Relaxed surfaces of InAlAg2O4 (P2/m)

Miller indices refer to the conventional cell with roughly a = 5.3 Å, b = 3.1 Å, c = 6.5 Å, beta = 105.9°. A slab's termination, or an adsorbate's site, needn't be the most stable one. Unless it was free, the lattice is the bulk crystal's, which may come from another functional.

A (11-1) slab (8 Ag, 4 Al, 4 In and 16 O atoms), relaxed in r2SCAN:
32
Lattice="6.2032 0 0 3.0897 6.4411 0 0 0 23.3844" pbc="T T F"
O 4.849 5.275 7.26
O 7.556 5.158 7.507
Ag 4.672 3.233 7.804
In 3.109 6.233 7.811
Ag 1.53 3.154 7.984
Al 6.168 6.232 8.078
O 4.505 1.137 8.193
O 1.671 1.134 8.494
O 6.078 5.943 9.901
O 3.267 5.967 9.941
Al 1.571 0.726 10.428
In 4.705 0.778 10.367
Ag 3.126 3.941 10.431
Ag 6.24 3.934 10.464
O 2.99 1.912 10.907
O 6.386 1.937 11.042
O 1.475 0.244 12.343
O 4.871 0.268 12.478
Ag 4.71 4.687 12.92
In 3.156 1.402 13.017
Al 6.29 1.454 12.956
Ag 7.825 4.68 12.953
O 1.48 2.654 13.444
O 4.873 2.678 13.484
O 6.19 1.047 14.891
O 3.356 1.044 15.191
Al 4.783 2.389 15.307
Ag 3.217 5.468 15.4
In 1.638 2.388 15.574
Ag 6.278 5.388 15.581
O 3.395 3.463 15.877
O 6.101 3.346 16.124

A (100) slab (6 Ag, 3 Al, 3 In and 12 O atoms), relaxed in r2SCAN with the first 8 atoms held:
24
Lattice="3.0657 0 0 0 6.4639 0 0 0 28.527" pbc="T T F"
O 0 6.054 12.37
Al 1.533 0.767 12.817
Ag 0 3.999 12.817
O 0 1.944 13.264
O 1.533 0.249 14.647
In 0 1.534 15.402
Ag 1.533 4.766 15.402
O 1.533 2.819 16.157
O 0 4.506 7.249
Ag 0 2.431 7.645
Al 1.533 5.442 7.766
O 0 0.333 8.004
O 1.533 5.173 9.575
In 0 0.039 10.214
Ag 1.533 3.227 10.284
O 1.533 1.281 10.988
O 0 1.146 17.563
Al 1.533 2.32 17.995
Ag 0 5.555 17.956
O 0 3.499 18.382
O 1.533 1.871 19.883
In 0 3.264 20.514
Ag 1.533 6.323 20.502
O 1.533 4.392 21.292
